Relaxed crystal structures

LiNbO2F2 (P21/c), relaxed in r2SCAN+rVV10:
{"group": "P2_1/c", "cell": {"a": 7.36, "b": 5.005, "c": 7.376, "beta": 102.37}, "sites": [["Li", "4e", 0.1525, 0.2423, 0.3325], ["Nb", "4e", 0.3316, 0.7321, 0.1597], ["O", "4e", 0.3053, 0.6019, 0.9266], ["O", "4e", 0.4399, 0.0769, 0.8024], ["F", "4e", 0.0859, 0.5794, 0.1908], ["F", "4e", 0.1883, 0.0658, 0.0794]]}

LiNbMoO6 (P-421m), relaxed in r2SCAN+rVV10:
{"group": "P-42_1m", "cell": {"a": 4.662, "c": 9.185}, "sites": [["Li", "2c", 0, 0.5, 0.4153], ["Nb", "2c", 0, 0.5, 0.0892], ["Mo", "2c", 0, 0.5, 0.7237], ["O", "4e", 0.3028, 0.8028, 0.0806], ["O", "4e", 0.2995, 0.7995, 0.3974], ["O", "4e", 0.2861, 0.7861, 0.7683]]}

NbBO4 (I41/amd), relaxed in r2SCAN+rVV10:
{"group": "I4_1/amd", "origin": 2, "cell": {"a": 6.221, "c": 5.473}, "sites": [["Nb", "4a", 0, 0.75, 0.125], ["B", "4b", 0, 0.25, 0.375], ["O", "16h", 0, 0.0715, 0.2003]]}

K2MgNb2O4F6 (Fmm2), relaxed in r2SCAN+rVV10:
{"group": "Fmm2", "cell": {"a": 24.915, "b": 5.5, "c": 5.506}, "sites": [["Mg", "4a", 0, 0, 0], ["K", "8d", 0.0798, 0, 0.5019], ["Nb", "8d", 0.1703, 0, 0.021], ["O", "16e", 0.1587, 0.2514, 0.2426], ["F", "8c", 0, 0.2498, 0.2501], ["F", "8d", 0.0812, 0, 0.9982], ["F", "8d", 0.2447, 0, 0.9981]]}

Ag2MgNb2O4F6 (P21/c), relaxed in r2SCAN+rVV10:
{"group": "P2_1/c", "cell": {"a": 12.64, "b": 5.441, "c": 5.444, "beta": 102.64}, "sites": [["Mg", "2a", 0, 0, 0], ["Ag", "4e", 0.1636, 0.5057, 0.0902], ["Nb", "4e", 0.3357, 0.0035, 0.1882], ["O", "4e", 0.3143, 0.2852, 0.3707], ["O", "4e", 0.3119, 0.7213, 0.9319], ["F", "4e", 0.9972, 0.3049, 0.1937], ["F", "4e", 0.1602, 0.0069, 0.0777], ["F", "4e", 0.486, 0.997, 0.2446]]}

Ag2Nb2WO8F2 (Pc), relaxed in r2SCAN:
{"group": "Pc", "cell": {"a": 12.501, "b": 5.566, "c": 5.558, "beta": 103.14}, "sites": [["W", "2a", 0, 0.2586, 0.025], ["Ag", "2a", 0.1731, 0.7602, 0.0761], ["Ag", "2a", 0.8266, 0.7621, 0.8983], ["Nb", "2a", 0.3281, 0.2533, 0.1533], ["Nb", "2a", 0.6719, 0.2512, 0.8256], ["O", "2a", 0.9898, 0.5401, 0.1787], ["O", "2a", 0.01, 0.9384, 0.7875], ["O", "2a", 0.1483, 0.2669, 0.0252], ["O", "2a", 0.8517, 0.2152, 0.8854], ["O", "2a", 0.3152, 0.5191, 0.3462], ["O", "2a", 0.6807, 0.9919, 0.5566], ["O", "2a", 0.3072, 0.9819, 0.8767], ["O", "2a", 0.6975, 0.5091, 0.0472], ["F", "2a", 0.4796, 0.2343, 0.194], ["F", "2a", 0.5205, 0.2734, 0.7121]]}

Ag2Nb2MoO8F2 (Aem2), relaxed in r2SCAN+rVV10:
{"group": "Aem2", "cell": {"a": 5.592, "b": 23.638, "c": 5.556}, "sites": [["Ag", "8d", 0.2343, 0.163, 0], ["Nb", "8d", 0.2528, 0.0837, 0.4999], ["Mo", "4c", 0.2626, 0.25, 0.453], ["O", "4c", 0.0824, 0.25, 0.1887], ["O", "4c", 0.4497, 0.25, 0.8203], ["O", "8d", 0.0156, 0.0907, 0.2693], ["O", "8d", 0.2344, 0.1752, 0.5396], ["O", "8d", 0.484, 0.0945, 0.8], ["F", "8d", 0.2561, 0.0055, 0.5415]]}

Ag2TiNb2O6F4 (Pc), relaxed in r2SCAN:
{"group": "Pc", "cell": {"a": 12.499, "b": 5.569, "c": 5.607, "beta": 103.07}, "sites": [["Ti", "2a", 0, 0.2496, 0.015], ["Ag", "2a", 0.1791, 0.7336, 0.1189], ["Ag", "2a", 0.8205, 0.7671, 0.9371], ["Nb", "2a", 0.3244, 0.25, 0.2073], ["Nb", "2a", 0.6755, 0.25, 0.8838], ["F", "2a", 0.9803, 0.5181, 0.2351], ["F", "2a", 0.0197, 0.9742, 0.7983], ["O", "2a", 0.1475, 0.2999, 0.0801], ["O", "2a", 0.8525, 0.1991, 0.9386], ["O", "2a", 0.3235, 0.4975, 0.4261], ["O", "2a", 0.6761, 0.9984, 0.6029], ["O", "2a", 0.2955, 1.0017, 0.9058], ["O", "2a", 0.7045, 0.5018, 0.1117], ["F", "2a", 0.4745, 0.2064, 0.2395], ["F", "2a", 0.5254, 0.294, 0.7653]]}

Ag2Nb3O7F3 (P21), relaxed in r2SCAN:
{"group": "P2_1", "cell": {"a": 13.007, "b": 5.47, "c": 5.477, "beta": 102.49}, "sites": [["Ag", "2a", 0.1655, 0.52, 0.3248], ["Ag", "2a", 0.1653, 0.0124, 0.8452], ["Nb", "2a", 0.0171, 0.0162, 0.2622], ["Nb", "2a", 0.3292, 0.0064, 0.418], ["Nb", "2a", 0.6646, 0.0071, 0.0869], ["O", "2a", 0.1605, 0.0548, 0.3254], ["O", "2a", 0.9906, 0.3284, 0.4447], ["O", "2a", 0.9907, 0.2298, 0.9467], ["O", "2a", 0.3164, 0.3173, 0.6241], ["O", "2a", 0.3167, 0.2557, 0.1265], ["O", "2a", 0.3064, 0.754, 0.1782], ["O", "2a", 0.3063, 0.8133, 0.6855], ["F", "2a", 0.8432, 1.0051, 0.1785], ["F", "2a", 0.4755, 1.0183, 0.4901], ["F", "2a", 0.5199, 0.0448, 0.0093]]}

Ag2Nb2WO8F2 (Aem2), relaxed in r2SCAN+rVV10:
{"group": "Aem2", "cell": {"a": 5.543, "b": 23.922, "c": 5.524}, "sites": [["Ag", "8d", 0.2371, 0.1625, 0], ["Nb", "8d", 0.2526, 0.0831, 0.4985], ["W", "4c", 0.2589, 0.25, 0.4612], ["O", "4c", 0.0641, 0.25, 0.1979], ["O", "4c", 0.4551, 0.25, 0.8045], ["O", "8d", 0.0153, 0.091, 0.2629], ["O", "8d", 0.2403, 0.1743, 0.5292], ["O", "8d", 0.4816, 0.0935, 0.7957], ["F", "8d", 0.254, 0.0057, 0.5337]]}

RbNbTeO6 (Imma), relaxed in r2SCAN+rVV10:
{"group": "Imma", "cell": {"a": 7.312, "b": 7.197, "c": 10.283}, "sites": [["Rb", "4e", 0, 0.25, 0.6223], ["Te", "4a", 0, 0, 0], ["Nb", "4c", 0.25, 0.25, 0.25], ["O", "4e", 0, 0.25, 0.929], ["O", "4e", 0, 0.25, 0.3146], ["O", "16j", 0.1869, 0.0543, 0.1222]]}

RbNbTeO6 (P-4m2), relaxed in r2SCAN+rVV10:
{"group": "P-4m2", "cell": {"a": 7.25, "c": 10.297}, "sites": [["Rb", "1d", 0, 0, 0.5], ["Rb", "1b", 0.5, 0.5, 0], ["Rb", "2g", 0, 0.5, 0.2607], ["Te", "4j", 0.2505, 0, 0.1243], ["Nb", "4k", 0.2521, 0.5, 0.6241], ["O", "2e", 0, 0, 0.1908], ["O", "4h", 0.1938, 0.1938, 0], ["O", "2f", 0.5, 0.5, 0.6949], ["O", "4i", 0.3079, 0.3079, 0.5], ["O", "2g", 0, 0.5, 0.9535], ["O", "2g", 0, 0.5, 0.5672], ["O", "8l", 0.3038, 0.1907, 0.2404]]}

Ag2Nb2VO7F3 (P21), relaxed in r2SCAN:
{"group": "P2_1", "cell": {"a": 12.641, "b": 5.473, "c": 5.473, "beta": 102.49}, "sites": [["Ag", "2a", 0.1562, 0.5098, 0.3113], ["Ag", "2a", 0.1577, 0.02, 0.8529], ["V", "2a", 0.0143, 0.9785, 0.2788], ["Nb", "2a", 0.3235, 0.0152, 0.418], ["Nb", "2a", 0.6689, 0.0172, 0.089], ["O", "2a", 0.1493, 0.0532, 0.3234], ["O", "2a", 0.9931, 0.3344, 0.4515], ["O", "2a", 0.9963, 0.2453, 0.9279], ["O", "2a", 0.3078, 0.3316, 0.6193], ["O", "2a", 0.3092, 0.2653, 0.1224], ["O", "2a", 0.3046, 0.7611, 0.1838], ["O", "2a", 0.3034, 0.8283, 0.6911], ["F", "2a", 0.8514, 0.0372, 0.1775], ["F", "2a", 0.4739, 0.0385, 0.492], ["F", "2a", 0.5195, 0.0451, 0.0135]]}

Ag2Nb3O7F3 (P21), relaxed in r2SCAN:
{"group": "P2_1", "cell": {"a": 12.614, "b": 5.595, "c": 5.654, "beta": 103.34}, "sites": [["Ag", "2a", 0.1596, 0.5123, 0.3142], ["Ag", "2a", 0.1531, 0.02, 0.8443], ["Nb", "2a", 0.0021, -0.003, 0.259], ["Nb", "2a", 0.3189, 0.0222, 0.3701], ["Nb", "2a", 0.6792, -0.0071, 0.1059], ["O", "2a", 0.1589, 0.0823, 0.3231], ["O", "2a", 0.9851, 0.3196, 0.4536], ["O", "2a", 0.9855, 0.2428, 0.9511], ["O", "2a", 0.3244, 0.3014, 0.6389], ["O", "2a", 0.3356, 0.257, 0.1407], ["O", "2a", 0.2959, 0.763, 0.1671], ["F", "2a", 0.2884, 0.8025, 0.6599], ["O", "2a", 0.8408, 0.9921, 0.1743], ["F", "2a", 0.4643, -0.0313, 0.5266], ["F", "2a", 0.5392, 0.1258, 0.0394]]}

Ag4Nb5MoO15F5 (P1), relaxed in r2SCAN+rVV10:
{"group": "P1", "cell": {"a": 12.496, "b": 5.494, "c": 5.496, "alpha": 89.62, "beta": 102.93, "gamma": 90.29}, "sites": [["Ag", "1a", 0.169, 0.52, 0.326], ["Ag", "1a", 0.1689, 0.019, 0.8555], ["Ag", "1a", 0.8286, 0.0148, 0.6842], ["Ag", "1a", 0.8282, 0.5256, 0.1555], ["Mo", "1a", -0.0039, 0.4929, 0.7486], ["Nb", "1a", 0.0105, -0.0067, 0.2733], ["Nb", "1a", 0.3349, 0.0151, 0.425], ["Nb", "1a", 0.655, 0.0193, 0.085], ["Nb", "1a", 0.6708, 0.5185, 0.5847], ["Nb", "1a", 0.3308, 0.5163, 0.9158], ["O", "1a", 0.1584, 0.0483, 0.3171], ["O", "1a", 0.8452, 0.5588, 0.6755], ["O", "1a", 0.1468, 0.5268, 0.8463], ["O", "1a", 0.9942, 0.3352, 0.4595], ["O", "1a", 0.9847, 0.2301, 0.9455], ["O", "1a", 0.0048, 0.836, 0.5722], ["O", "1a", -0.0053, 0.7208, 0.0699], ["O", "1a", 0.3108, 0.3206, 0.6337], ["O", "1a", 0.3183, 0.2699, 0.1431], ["O", "1a", 0.3169, 0.7688, 0.1896], ["O", "1a", 0.3079, 0.8203, 0.6887], ["O", "1a", 0.68, 0.8266, 0.3726], ["O", "1a", 0.6808, 0.777, 0.8729], ["O", "1a", 0.6884, 0.2721, 0.831], ["O", "1a", 0.6861, 0.3213, 0.3189], ["F", "1a", 0.8383, 0.0374, 0.1884], ["F", "1a", 0.4874, 0.0461, 0.5109], ["F", "1a", 0.5037, 0.0487, 0.0105], ["F", "1a", 0.518, 0.543, 0.5134], ["F", "1a", 0.4831, 0.5496, 0.9906]]}

Ag2Nb3O7F3 (P21), relaxed in r2SCAN+rVV10:
{"group": "P2_1", "cell": {"a": 12.77, "b": 5.45, "c": 5.454, "beta": 102.66}, "sites": [["Ag", "2a", 0.1674, 0.52, 0.3266], ["Ag", "2a", 0.1672, 0.0149, 0.845], ["Nb", "2a", 0.0171, 0.0173, 0.2619], ["Nb", "2a", 0.3347, 0.0074, 0.4213], ["Nb", "2a", 0.6596, 0.0079, 0.0837], ["O", "2a", 0.1634, 0.0475, 0.3284], ["O", "2a", 0.9927, 0.3305, 0.4424], ["O", "2a", 0.9928, 0.2251, 0.9444], ["O", "2a", 0.3189, 0.318, 0.6242], ["O", "2a", 0.3189, 0.2534, 0.1272], ["O", "2a", 0.3123, 0.7515, 0.1828], ["O", "2a", 0.3121, 0.8138, 0.691], ["F", "2a", 0.8408, 0.011, 0.176], ["F", "2a", 0.4841, 0.0267, 0.4943], ["F", "2a", 0.5115, 0.0373, 0.0054]]}

InNbO4 (P2/c), relaxed in r2SCAN+rVV10:
{"group": "P2/c", "cell": {"a": 4.849, "b": 5.775, "c": 5.14, "beta": 91.01}, "sites": [["In", "2f", 0.5, 0.6821, 0.25], ["Nb", "2e", 0, 0.1792, 0.25], ["O", "4g", 0.2159, 0.8985, 0.4391], ["O", "4g", 0.2594, 0.3828, 0.4021]]}

Ag2Nb3O7F3 (Cc), relaxed in r2SCAN+rVV10:
{"group": "Cc", "cell": {"a": 3.863, "b": 37.712, "c": 5.587, "beta": 90.02}, "sites": [["Ag", "4a", 0.5107, 0.0401, 0.5219], ["Ag", "4a", 0.51, 0.2199, 0.52], ["Nb", "4a", 0.0079, 0.036, 0.0289], ["Nb", "4a", 0.0329, 0.114, 0.4788], ["Nb", "4a", 0.0408, 0.1801, -0.0193], ["O", "4a", 0.5077, 0.0379, -0.0268], ["O", "4a", 0.5115, 0.1075, 0.4978], ["O", "4a", 0.514, 0.1864, -0.0177], ["O", "4a", 0.0085, 0.0067, 0.6945], ["O", "4a", 0.0066, 0.0661, 0.2966], ["O", "4a", 0.0083, 0.1537, 0.6905], ["O", "4a", 0.0148, 0.1409, 0.1964], ["F", "4a", 0.0084, 0.0808, 0.7881], ["F", "4a", 0.0069, 0.2141, 0.2607], ["F", "4a", 0.0076, 0.2255, 0.782]]}

Ag2Nb3O7F3 (Cc), relaxed in r2SCAN+rVV10:
{"group": "Cc", "cell": {"a": 3.889, "b": 36.962, "c": 5.549, "beta": 90.09}, "sites": [["Ag", "4a", 0.51, 0.035, 0.52], ["Ag", "4a", 0.5138, 0.117, 0.0167], ["Nb", "4a", 0.0107, 0.0393, 0.0089], ["Nb", "4a", 0.008, 0.1127, 0.5094], ["Nb", "4a", 0.0493, 0.1924, 0.0584], ["O", "4a", 0.5104, 0.037, 1.0616], ["O", "4a", 0.5088, 0.1146, 0.561], ["O", "4a", 0.5138, 0.1866, 1.0437], ["O", "4a", 0.0102, 0.0087, 0.7396], ["O", "4a", 0.0095, 0.0688, 0.3456], ["O", "4a", 0.0111, 0.0835, 0.8451], ["O", "4a", 0.0076, 0.1432, 0.239], ["F", "4a", 0.0094, 0.1582, 0.7548], ["F", "4a", 0.0109, 0.216, 0.349], ["F", "4a", 0.0004, 0.231, 0.8486]]}
